Relaxed crystal structures

MnFeGe (P63/mmc), relaxed in PBE:
{"group": "P6_3/mmc", "cell": {"a": 4.117, "c": 5.143}, "sites": [["Mn", "2a", 0, 0, 0], ["Fe", "2d", "1/3", "2/3", 0.75], ["Ge", "2c", "1/3", "2/3", 0.25]]}

LiMn3Pd2Sb3 (I-4m2), relaxed in PBE:
{"group": "I-4m2", "cell": {"a": 4.401, "c": 18.557}, "sites": [["Li", "2a", 0, 0, 0], ["Pd", "4e", 0, 0, 0.3338], ["Sb", "4f", 0, 0.5, 0.0797], ["Sb", "2d", 0, 0.5, 0.75], ["Mn", "2c", 0, 0.5, 0.25], ["Mn", "4f", 0, 0.5, 0.5848]]}

ZrMnFe (Imma), relaxed in PBEsol:
{"group": "Imma", "cell": {"a": 4.898, "b": 4.841, "c": 6.976}, "sites": [["Zr", "4e", 0, 0.25, 0.8743], ["Mn", "4b", 0, 0, 0.5], ["Fe", "4c", 0.25, 0.25, 0.25]]}

HfMnFe (Imma), relaxed in PBEsol:
{"group": "Imma", "cell": {"a": 4.868, "b": 4.806, "c": 6.939}, "sites": [["Hf", "4e", 0, 0.25, 0.874], ["Mn", "4b", 0, 0, 0.5], ["Fe", "4c", 0.25, 0.25, 0.25]]}
